Relaxed point defects in VCa3O4 (Cmmm)

Each is one defect in a periodic cell, named by the atoms that it adds and removes. Nearby atoms may have rearranged, and its site needn't be the most stable one. Unless it was free, the lattice is the bulk crystal's, which may come from another functional.

One V vacancy (Ca36O48V11, net moment 1 μB), relaxed in r2SCAN+U:
95
Lattice="-4.6618 -9.8678 0 9.3235 0 6.6151 -18.647 0 0" pbc="T T T"
Ca -6.977 -8.279 1.619
Ca -2.341 -8.272 1.62
Ca -16.315 -8.227 1.649
Ca -11.655 -8.233 1.649
O -18.649 -4.999 1.611
O -9.319 -5.037 1.602
Ca -6.982 -4.965 1.635
Ca -16.325 -4.93 1.636
O -13.988 -4.858 1.602
Ca -11.654 -4.947 1.634
O -4.657 -4.895 1.611
Ca -2.33 -4.947 1.638
Ca -11.652 -1.662 1.649
Ca -6.991 -1.668 1.649
Ca -16.33 -1.615 1.618
Ca -2.319 -1.622 1.619
O -13.985 -8.389 1.674
O -18.637 -8.132 1.659
O -9.332 -8.142 1.661
O -13.975 -1.753 1.66
O -4.67 -1.763 1.658
O -9.322 -1.506 1.674
O -4.66 -8.344 1.979
O 0 -1.55 1.979
V 0.001 -0.013 3.247
O -16.383 -6.582 3.289
O -11.585 -6.583 3.29
V -9.322 -6.598 3.291
O -7.06 -6.582 3.297
O -2.261 -6.582 3.296
V 0.001 -6.598 3.295
Ca -13.984 -6.541 3.257
Ca -4.661 -6.541 3.329
Ca -9.322 -3.353 3.257
Ca 0.001 -3.353 3.329
V -13.985 -3.297 3.291
O -11.722 -3.312 3.29
O -6.924 -3.312 3.289
V -4.661 -3.297 3.295
O -2.398 -3.312 3.296
O 2.399 -3.312 3.297
Ca -13.984 -0.013 3.293
O -11.56 -0.013 3.285
V -9.322 -0.013 3.338
O -7.086 -0.013 3.285
Ca -4.661 -0.013 3.293
O -2.236 -0.013 3.301
O 2.238 -0.013 3.301
O -13.983 -8.344 4.607
O -9.323 -1.55 4.607
O -4.662 -8.388 4.912
Ca -6.992 -8.227 4.937
Ca -2.332 -8.233 4.937
O -9.313 -8.132 4.927
O -0.008 -8.142 4.926
Ca -11.654 -4.947 4.948
O -4.651 -1.753 4.926
O 4.653 -1.762 4.927
Ca -2.328 -1.661 4.937
Ca 2.332 -1.668 4.937
O 0.002 -1.505 4.912
Ca -11.665 -8.272 4.967
Ca 2.347 -8.28 4.968
O -9.326 -4.999 4.975
O 0.004 -5.036 4.984
Ca 2.342 -4.965 4.951
Ca -7.001 -4.93 4.951
O -4.664 -4.858 4.984
Ca -2.33 -4.947 4.953
O 4.666 -4.895 4.975
Ca -11.643 -1.623 4.967
Ca -7.005 -1.615 4.968
O -11.637 -6.61 6.601
V -9.324 -6.584 6.601
O -7.037 -6.59 6.601
Ca -4.666 -6.6 6.6
O -2.292 -6.6 6.601
V 0.003 -6.603 6.601
O 2.325 -6.621 6.601
Ca 4.668 -6.648 6.601
O -6.984 -3.274 6.601
V -4.662 -3.292 6.6
O -2.368 -3.294 6.6
Ca 0.006 -3.295 6.601
O 2.377 -3.304 6.6
V 4.665 -3.311 6.6
O 6.978 -3.285 6.601
Ca -9.328 -3.248 6.6
O -6.79 -0.01 6.601
Ca -4.6 -0.009 6.601
O -2.237 -0.01 6.601
V 0.001 -0.013 6.6
O 2.239 -0.016 6.601
Ca 4.602 -0.018 6.601
O 6.792 -0.017 6.601
